Relaxed point defects in Zr2Be3O7 (P-421m)

Each is one defect in a periodic cell, named by the atoms that it adds and removes. Nearby atoms may have rearranged, and its site needn't be the most stable one. Unless it was free, the lattice is the bulk crystal's, which may come from another functional.

One interstitial H atom (Be24HO56Zr16, charge +1), loosely relaxed in r2SCAN:
97
Lattice="-6.9438 -6.9438 0 6.9438 -6.9438 0 0 -6.9438 9.1439" pbc="T T T"
Be -4.449 -7.947 0.26
Be 2.516 -7.935 0.266
Be -2.46 -5.982 0.254
Be 4.497 -5.924 0.272
O -4.242 -9.349 0.937
O -3.455 -6.981 0.945
O 3.504 -6.929 0.939
O -1.044 -13.29 1.003
O -2.814 -11.477 0.997
O 2.939 -9.308 1.016
O 1.134 -7.552 1.002
O -1.08 -6.375 0.991
O -2.869 -4.597 1
O -5.881 -7.434 1.121
O 0.994 -11.35 1.31
O -0.919 -9.44 1.319
O 0.96 -4.489 1.322
O -0.912 -2.551 1.314
H 0.252 -13.981 1.565
Zr -1.14 -11.512 2.232
Zr 1.209 -9.257 2.193
Zr -1.135 -4.655 2.151
Zr -5.746 -9.367 2.324
Zr 4.63 -8.129 2.346
Zr 2.406 -12.682 2.368
Zr -2.264 -8.087 2.376
Zr 2.349 -5.807 2.351
O -2.501 -12.938 3.231
O -4.35 -7.921 3.242
O 2.552 -7.921 3.24
O -2.477 -5.97 3.238
O -0.482 -15.036 3.493
O 0.64 -12.783 3.516
O -4.591 -10.913 3.521
O -2.32 -9.873 3.521
O 2.43 -11.017 3.571
O 0.065 -10.382 3.614
O 4.562 -9.731 3.593
O -0.63 -8.015 3.586
O 0.754 -5.906 3.607
O -0.065 -3.587 3.634
Be 1.038 -11.413 4.278
Be -0.966 -9.423 4.293
Be 5.966 -9.428 4.283
Be 1.022 -4.495 4.3
Be 0.052 -13.9 4.536
Be -3.44 -10.407 4.569
Be 3.504 -10.398 4.605
Be 0.045 -6.955 4.588
Be 2.529 -14.889 4.845
Be -2.453 -12.899 4.831
Be 4.523 -12.868 4.848
Be 2.492 -7.966 4.854
O -3.461 -13.89 5.503
O 3.526 -13.88 5.502
O -1.067 -13.296 5.536
O 1.142 -14.503 5.557
O -2.868 -11.532 5.573
O 4.107 -11.507 5.592
O -3.995 -9.302 5.601
O 2.915 -9.316 5.628
O 1.106 -7.608 5.577
O -1.036 -6.298 5.564
O -0.921 -16.402 5.881
O 0.979 -11.38 5.874
O -5.938 -11.334 5.886
O -0.941 -9.501 5.885
Zr 1.176 -16.189 6.788
Zr -1.114 -11.597 6.758
Zr 5.831 -11.571 6.766
Zr 1.174 -9.271 6.794
Zr -2.293 -15.047 6.903
Zr -4.58 -12.709 6.897
Zr 2.352 -12.735 6.904
Zr -2.313 -8.133 6.903
O -4.46 -14.791 7.833
O 2.556 -14.836 7.813
O -2.493 -12.952 7.805
O 4.483 -12.95 7.82
O -0.545 -14.99 8.088
O -6.341 -12.756 8.072
O 0.633 -12.808 8.103
O 2.409 -11.056 8.113
O -4.545 -11.015 8.126
O -2.351 -9.806 8.135
O -0.543 -8.077 8.094
O 0.005 -17.353 8.193
O -2.387 -16.674 8.165
O 0.018 -10.453 8.189
Be 1.019 -18.342 8.849
Be 1.03 -11.444 8.85
Be -0.981 -16.334 8.855
Be -0.965 -9.44 8.854
Be -0.05 -6.892 8.951
Be 0.038 -13.903 9.112
Be -3.445 -10.417 9.129
Be 3.464 -10.408 9.123

One interstitial H atom (Be24HO56Zr16, charge -1), loosely relaxed in r2SCAN:
97
Lattice="-6.9438 -6.9438 0 6.9438 -6.9438 0 0 -6.9438 9.1439" pbc="T T T"
Be 3.46 -10.393 0.023
Be 0.021 -6.952 0.023
Be 2.444 -7.969 0.285
Be -4.408 -7.878 0.281
Be 4.45 -5.962 0.273
Be -2.416 -5.885 0.258
O 3.452 -6.964 0.943
O -3.405 -6.877 0.943
O -1.112 -13.291 0.987
O -2.884 -11.526 0.989
O 2.829 -9.335 1.045
O 1.078 -7.583 1.048
O -1.049 -6.283 1.008
O -2.819 -4.521 1.011
O -3.867 -9.231 1.059
O -5.761 -7.335 1.06
O 0.932 -11.365 1.317
O -0.952 -9.482 1.317
O 0.979 -4.429 1.312
O -0.961 -2.492 1.313
Zr -5.767 -9.235 2.016
Zr -1.167 -11.575 2.181
Zr -1.14 -4.607 2.24
Zr 2.324 -12.728 2.343
Zr 1.138 -9.279 2.279
Zr -2.318 -8.092 2.345
Zr 4.602 -8.118 2.362
Zr 2.297 -5.81 2.36
O -2.53 -12.945 3.221
O -4.41 -7.879 3.217
O 2.505 -7.907 3.293
O -2.504 -5.974 3.252
O -0.668 -14.946 3.545
O -4.533 -11.083 3.545
O 0.646 -12.804 3.562
O 2.346 -10.96 3.567
O -0.067 -10.48 3.644
O -2.392 -9.769 3.562
O 4.585 -9.84 3.569
O -0.55 -8.067 3.567
O 0.572 -5.829 3.566
O 0.068 -3.4 3.566
Be 0.998 -11.421 4.303
Be -1.009 -9.416 4.304
Be 5.973 -9.401 4.261
Be 1.01 -4.441 4.259
Be 0.003 -13.892 4.537
Be -3.481 -10.411 4.536
Be 3.458 -10.394 4.609
Be 0.02 -6.955 4.608
Be 2.47 -14.885 4.81
Be -2.49 -12.903 4.809
Be 4.477 -12.88 4.852
Be 2.44 -7.973 4.918
O -3.472 -13.886 5.502
O 3.469 -13.891 5.505
O -1.105 -13.305 5.544
O -2.896 -11.52 5.545
O 1.09 -14.496 5.555
O 4.074 -11.515 5.594
O -4.085 -9.323 5.551
O -1.101 -6.336 5.592
O 2.883 -9.31 5.666
O 1.102 -7.529 5.667
O -0.933 -16.404 5.871
O 0.939 -11.403 5.906
O -5.992 -11.346 5.869
O -0.989 -9.474 5.905
Zr 1.171 -16.187 6.749
Zr -1.174 -11.582 6.677
Zr 5.801 -11.553 6.793
Zr -2.311 -15.038 6.896
Zr -4.624 -12.721 6.893
Zr 2.324 -12.724 6.914
Zr -2.313 -8.092 6.918
Zr 1.16 -9.256 7.049
O 2.499 -14.858 7.812
O -4.333 -14.745 7.837
O -2.48 -12.891 7.793
O 4.411 -12.946 7.821
O -2.339 -16.808 8.091
O -0.655 -14.951 8.148
O -6.395 -12.752 8.091
O -4.539 -11.068 8.147
O 2.339 -10.94 8.118
O -0.529 -8.074 8.122
O 0.048 -17.308 8.188
O 0.762 -12.868 8.193
O -0.199 -10.614 8.196
O -2.453 -9.657 8.192
Be 1.006 -18.349 8.855
Be -0.992 -16.349 8.856
Be 0.979 -11.436 8.863
Be -1.023 -9.436 8.865
Be 0.022 -20.8 9.137
Be -3.444 -17.335 9.137
H 1.17 -9.242 9.131

One interstitial H atom (Be24HO56Zr16, atomic moments summing to 0.7 μB), loosely relaxed in r2SCAN:
97
Lattice="-6.9438 -6.9438 0 6.9438 -6.9438 0 0 -6.9438 9.1439" pbc="T T T"
Be -3.454 -10.39 0.01
Be 2.513 -7.931 0.245
Be -2.466 -5.965 0.235
Be -4.426 -7.971 0.289
Be 4.506 -5.936 0.275
O -3.474 -6.931 0.922
O 3.5 -6.933 0.936
O -1.04 -13.308 1.006
O -2.785 -11.492 0.989
O -4.051 -9.298 1.039
O 2.919 -9.311 0.992
O 1.125 -7.555 0.978
O -1.092 -6.382 0.966
O -2.873 -4.584 0.984
O -5.869 -7.444 1.111
O 0.998 -11.345 1.305
O -0.906 -9.447 1.306
O 0.967 -4.51 1.325
O -0.973 -2.551 1.32
H 0.278 -14.023 1.572
Zr -1.13 -4.651 2.117
Zr -1.128 -11.519 2.237
Zr 1.202 -9.247 2.161
Zr -2.311 -8.104 2.322
Zr 4.638 -8.124 2.342
Zr 2.417 -12.683 2.362
Zr -5.745 -9.365 2.399
Zr 2.342 -5.808 2.354
O -2.497 -12.948 3.237
O 2.534 -7.931 3.235
O -4.314 -7.83 3.241
O -2.465 -5.938 3.225
O -0.481 -15.042 3.514
O 0.6 -12.76 3.501
O -4.589 -10.971 3.549
O -2.318 -9.913 3.505
O 2.436 -11.036 3.592
O 0.083 -10.353 3.613
O 4.535 -9.687 3.623
O -0.691 -8.009 3.591
O 0.765 -5.943 3.617
O -0.142 -3.667 3.656
Be 1.031 -11.404 4.279
Be -0.983 -9.422 4.282
Be 5.964 -9.44 4.286
Be 1.003 -4.521 4.304
Be 0.052 -13.887 4.54
Be -3.441 -10.417 4.565
Be 3.5 -10.393 4.618
Be 0.027 -6.973 4.587
Be 2.54 -14.855 4.832
Be -2.464 -12.905 4.834
Be 4.536 -12.854 4.835
Be 2.474 -7.979 4.852
O -3.479 -13.897 5.502
O 3.543 -13.857 5.504
O -1.08 -13.302 5.54
O 1.174 -14.412 5.574
O -2.877 -11.538 5.579
O 4.12 -11.496 5.595
O -3.952 -9.274 5.585
O 2.904 -9.32 5.642
O 1.088 -7.634 5.579
O -1.032 -6.292 5.57
O -0.911 -16.39 5.88
O 0.969 -11.374 5.879
O -5.935 -11.348 5.889
O -0.949 -9.513 5.881
Zr 1.178 -16.184 6.731
Zr -1.129 -11.596 6.759
Zr 5.832 -11.565 6.783
Zr 1.169 -9.283 6.818
Zr -2.298 -15.056 6.905
Zr -4.589 -12.719 6.911
Zr 2.356 -12.732 6.908
Zr -2.312 -8.124 6.893
O 2.572 -14.822 7.794
O -2.501 -12.955 7.79
O 4.487 -12.942 7.822
O -4.458 -14.822 7.851
O -2.367 -16.703 8.142
O -0.564 -14.984 8.08
O -6.341 -12.763 8.08
O 0.645 -12.807 8.101
O -4.538 -11.033 8.117
O 2.397 -11.014 8.138
O -2.36 -9.801 8.119
O -0.537 -8.086 8.095
O 0.024 -17.347 8.176
O -0.009 -10.47 8.205
Be 1.025 -18.339 8.844
Be -0.968 -16.341 8.841
Be 1.03 -11.442 8.863
Be -0.982 -9.439 8.864
Be -0.036 -6.908 8.962
Be 0.031 -13.901 9.095
Be -3.449 -10.413 9.113

One interstitial H atom (Be24HO56Zr16, charge +1), relaxed in HSE06:
97
Lattice="-6.9438 -6.9438 0 6.9438 -6.9438 0 0 -6.9438 9.1439" pbc="T T T"
Be -4.443 -7.946 0.258
Be 2.515 -7.936 0.27
Be -2.46 -5.98 0.256
Be 4.495 -5.924 0.272
O -4.245 -9.346 0.936
O 3.506 -6.931 0.949
O -1.043 -13.27 0.993
O -2.814 -11.477 0.995
O 2.93 -9.31 1.016
O 1.133 -7.559 1.001
O -3.456 -6.977 0.954
O -1.079 -6.367 0.99
O -2.863 -4.597 1.001
O -5.885 -7.45 1.122
O 0.995 -11.347 1.313
O -0.919 -9.441 1.322
O 0.959 -4.486 1.326
O -0.913 -2.554 1.317
H 0.268 -13.993 1.57
Zr -1.136 -4.655 2.147
Zr -1.141 -11.508 2.218
Zr 1.211 -9.257 2.189
Zr -5.744 -9.374 2.319
Zr 2.41 -12.681 2.374
Zr -2.267 -8.088 2.38
Zr 4.628 -8.13 2.352
Zr 2.351 -5.807 2.355
O -2.502 -12.936 3.229
O -4.348 -7.926 3.241
O 2.555 -7.919 3.238
O -2.48 -5.972 3.236
O -0.491 -15.035 3.492
O 0.661 -12.789 3.52
O -4.593 -10.914 3.517
O -2.321 -9.866 3.519
O 2.43 -11.017 3.573
O 0.061 -10.388 3.603
O 4.564 -9.729 3.596
O -0.634 -8.016 3.589
O 0.761 -5.905 3.61
O -0.06 -3.583 3.625
Be 1.038 -11.414 4.276
Be -0.967 -9.426 4.289
Be 5.969 -9.427 4.282
Be 1.024 -4.493 4.299
Be 0.054 -13.902 4.533
Be -3.441 -10.405 4.567
Be 3.504 -10.397 4.607
Be 0.045 -6.955 4.587
Be 2.529 -14.89 4.847
Be -2.453 -12.898 4.832
Be 4.521 -12.868 4.85
Be 2.494 -7.965 4.855
O -3.458 -13.89 5.515
O 3.521 -13.879 5.513
O -1.062 -13.285 5.532
O 1.138 -14.516 5.555
O -2.863 -11.53 5.571
O 4.115 -11.506 5.591
O -3.999 -9.303 5.602
O 2.909 -9.316 5.629
O 1.106 -7.615 5.574
O -1.036 -6.291 5.559
O -0.92 -16.401 5.884
O 0.979 -11.379 5.877
O -5.936 -11.333 5.889
O -0.942 -9.502 5.886
Zr 1.177 -16.192 6.785
Zr -1.115 -11.595 6.752
Zr 5.832 -11.573 6.759
Zr 1.173 -9.271 6.788
Zr -2.293 -15.048 6.911
Zr -4.576 -12.708 6.904
Zr 2.353 -12.735 6.915
Zr -2.321 -8.136 6.909
O -4.46 -14.791 7.83
O 2.554 -14.838 7.812
O -2.492 -12.952 7.801
O 4.479 -12.95 7.816
O -0.551 -14.99 8.089
O -6.335 -12.757 8.071
O 0.639 -12.807 8.105
O 2.408 -11.06 8.116
O -4.544 -11.026 8.13
O -2.354 -9.8 8.138
O -0.558 -8.075 8.093
O 0.005 -17.354 8.182
O -2.389 -16.665 8.168
O 0.016 -10.45 8.179
Be 1.018 -18.342 8.849
Be 1.027 -11.442 8.849
Be -0.98 -16.335 8.854
Be -0.968 -9.44 8.854
Be -0.059 -6.888 8.948
Be 0.038 -13.903 9.113
Be -3.447 -10.418 9.132
Be 3.463 -10.407 9.124

One interstitial H atom (Be24HO56Zr16, atomic moments summing to 0.7 μB), relaxed in HSE06:
97
Lattice="-6.9438 -6.9438 0 6.9438 -6.9438 0 0 -6.9438 9.1439" pbc="T T T"
Be -2.455 -5.946 0.235
Be 2.496 -7.954 0.255
Be -4.404 -7.945 0.304
Be 4.485 -5.945 0.279
O 3.488 -6.956 0.943
O -3.487 -6.878 0.934
O -1.064 -13.28 0.99
O -2.826 -11.507 0.987
O -3.947 -9.258 1.034
O 2.887 -9.329 1.001
O 1.112 -7.579 0.986
O -5.895 -7.47 1.047
O -1.095 -6.391 0.978
O -2.823 -4.563 0.992
O 0.994 -11.352 1.312
O -0.918 -9.475 1.298
O 0.97 -4.527 1.315
O -0.98 -2.558 1.321
H 0.422 -14.074 1.719
Zr -1.102 -4.663 2.131
Zr -1.154 -11.529 2.207
Zr 1.185 -9.262 2.183
Zr -5.722 -9.39 2.337
Zr -2.316 -8.104 2.311
Zr 4.642 -8.129 2.347
Zr 2.452 -12.64 2.391
Zr 2.327 -5.836 2.365
O -2.504 -12.959 3.227
O 2.513 -7.922 3.241
O -4.298 -7.802 3.217
O -2.462 -5.916 3.24
O -0.478 -15.021 3.48
O 0.666 -12.779 3.507
O -4.588 -11.014 3.539
O -2.343 -9.892 3.495
O 2.426 -10.981 3.592
O 0.04 -10.397 3.601
O -0.684 -8.03 3.58
O 0.711 -5.931 3.599
O -0.126 -3.638 3.644
O 4.537 -9.642 3.656
Be 1.03 -11.403 4.277
Be -1.003 -9.432 4.269
Be 5.982 -9.414 4.272
Be 0.995 -4.518 4.293
Be 0.058 -13.893 4.515
Be -3.454 -10.428 4.539
Be 3.503 -10.369 4.63
Be 0.01 -6.978 4.586
Be 2.533 -14.852 4.806
Be -2.467 -12.911 4.824
Be 4.532 -12.847 4.853
Be 2.47 -7.976 4.861
O 1.15 -14.467 5.548
O -3.47 -13.901 5.516
O 3.512 -13.847 5.516
O -1.07 -13.289 5.516
O -2.871 -11.536 5.563
O 4.139 -11.48 5.596
O -3.994 -9.286 5.554
O 1.088 -7.623 5.588
O -1.05 -6.306 5.591
O 2.888 -9.314 5.66
O -0.886 -16.373 5.878
O 0.973 -11.375 5.882
O -5.934 -11.344 5.888
O -0.962 -9.507 5.879
Zr 1.195 -16.174 6.712
Zr -1.137 -11.597 6.724
Zr 5.843 -11.551 6.789
Zr 1.154 -9.278 6.826
Zr -2.298 -15.065 6.9
Zr -4.598 -12.73 6.912
Zr 2.36 -12.715 6.927
Zr -2.308 -8.11 6.895
O 2.545 -14.842 7.791
O -2.487 -12.952 7.78
O 4.453 -12.943 7.821
O -4.446 -14.818 7.863
O -2.322 -16.784 8.094
O -0.62 -14.966 8.102
O 0.683 -12.823 8.119
O -6.378 -12.747 8.072
O -4.504 -11.102 8.146
O 2.374 -10.971 8.133
O -2.386 -9.751 8.13
O -0.537 -8.086 8.09
O 0.09 -17.302 8.163
O -0.046 -10.493 8.186
Be 1.036 -18.344 8.849
Be -0.956 -16.35 8.833
Be 1.017 -11.435 8.859
Be -0.992 -9.439 8.865
Be -0.043 -6.906 9
Be -3.436 -17.333 9.14
Be 0.026 -13.906 9.113
Be -3.443 -10.414 9.131

One interstitial H atom (Be24HO56Zr16, charge -1), loosely relaxed in HSE06:
97
Lattice="-6.9438 -6.9438 0 6.9438 -6.9438 0 0 -6.9438 9.1439" pbc="T T T"
Be 3.463 -10.392 0.023
Be 0.023 -6.949 0.023
Be 2.444 -7.969 0.286
Be -4.407 -7.877 0.283
Be 4.449 -5.963 0.275
Be -2.415 -5.884 0.259
O -1.109 -13.284 0.982
O -2.876 -11.523 0.984
O 2.822 -9.336 1.045
O 1.078 -7.589 1.047
O 3.451 -6.964 0.954
O -3.404 -6.877 0.952
O -1.047 -6.273 1.005
O -2.811 -4.518 1.01
O -3.871 -9.231 1.057
O -5.761 -7.339 1.058
O 0.928 -11.361 1.319
O -0.95 -9.486 1.319
O 0.984 -4.424 1.313
O -0.957 -2.486 1.314
Zr -5.767 -9.235 2.003
Zr -1.171 -11.58 2.176
Zr -1.137 -4.606 2.227
Zr 2.317 -12.733 2.344
Zr 1.136 -9.276 2.267
Zr -2.322 -8.099 2.348
Zr 4.602 -8.118 2.372
Zr 2.293 -5.811 2.368
O -2.535 -12.949 3.218
O -4.405 -7.875 3.216
O 2.504 -7.909 3.291
O -2.506 -5.975 3.252
O -0.679 -14.946 3.552
O 0.651 -12.807 3.563
O -4.533 -11.096 3.552
O 2.345 -10.969 3.567
O -0.064 -10.477 3.634
O -2.394 -9.767 3.563
O 4.583 -9.839 3.569
O -0.56 -8.067 3.569
O 0.572 -5.83 3.566
O 0.069 -3.4 3.556
Be 0.996 -11.423 4.303
Be -1.011 -9.418 4.303
Be 5.971 -9.403 4.261
Be 1.008 -4.443 4.259
Be 0.001 -13.892 4.538
Be -3.481 -10.415 4.538
Be 3.456 -10.395 4.61
Be 0.017 -6.956 4.609
Be 2.47 -14.887 4.813
Be -2.49 -12.904 4.811
Be 4.476 -12.881 4.857
Be 2.44 -7.972 4.921
O -3.472 -13.886 5.512
O 3.467 -13.892 5.516
O -1.106 -13.3 5.544
O -2.891 -11.521 5.546
O -4.094 -9.326 5.549
O 1.088 -14.505 5.552
O 4.08 -11.514 5.595
O -1.1 -6.329 5.593
O 2.875 -9.312 5.666
O 1.102 -7.535 5.667
O -0.934 -16.406 5.874
O 0.941 -11.407 5.909
O -5.993 -11.346 5.873
O -0.995 -9.474 5.909
Zr 1.17 -16.186 6.74
Zr -1.173 -11.582 6.669
Zr 5.804 -11.554 6.792
Zr -2.316 -15.036 6.904
Zr -4.625 -12.729 6.902
Zr 2.326 -12.724 6.924
Zr -2.31 -8.086 6.926
Zr 1.163 -9.249 7.049
O 2.498 -14.861 7.807
O -4.333 -14.747 7.837
O -2.478 -12.89 7.79
O 4.41 -12.946 7.819
O -2.335 -16.803 8.088
O -6.389 -12.748 8.088
O -4.534 -11.076 8.149
O 2.339 -10.939 8.113
O -0.53 -8.073 8.117
O 0.052 -17.305 8.176
O -0.664 -14.946 8.151
O 0.773 -12.865 8.197
O -0.195 -10.61 8.182
O -2.45 -9.646 8.196
Be 1.009 -18.346 8.852
Be -0.99 -16.348 8.853
Be 0.981 -11.431 8.862
Be -1.017 -9.434 8.863
Be 0.024 -20.797 9.133
Be -3.442 -17.333 9.133
H 1.168 -9.244 9.131
